Relaxed crystal structures

CaMg2Rh (Pnma), relaxed in r2SCAN:
{"group": "Pnma", "cell": {"a": 7.838, "b": 7.835, "c": 5.68}, "sites": [["Ca", "4c", 0.0343, 0.25, 0.0973], ["Mg", "8d", 0.1652, 0.0578, 0.6043], ["Rh", "4c", 0.3728, 0.25, 0.8809]]}

CaAg2Ga (Pnma), relaxed in r2SCAN:
{"group": "Pnma", "cell": {"a": 7.792, "b": 7.393, "c": 5.759}, "sites": [["Ca", "4c", 0.0304, 0.25, 0.1366], ["Ag", "8d", 0.1774, 0.0552, 0.5918], ["Ga", "4c", 0.3753, 0.25, 0.8645]]}

BaCaSn2 (Amm2), relaxed in r2SCAN:
{"group": "Amm2", "cell": {"a": 4.547, "b": 5.059, "c": 12.374}, "sites": [["Ba", "2a", 0, 0, 0.135], ["Ca", "2b", 0.5, 0, 0.8699], ["Sn", "2a", 0, 0, 0.4136], ["Sn", "2b", 0.5, 0, 0.5657]]}

BaCaSn2 (Pmmn), relaxed in r2SCAN:
{"group": "Pmmn", "origin": 2, "cell": {"a": 4.563, "b": 5.071, "c": 12.116}, "sites": [["Ba", "2a", 0.25, 0.25, 0.118], ["Ca", "2b", 0.25, 0.75, 0.6124], ["Sn", "2a", 0.25, 0.25, 0.8065], ["Sn", "2b", 0.25, 0.75, 0.3471]]}
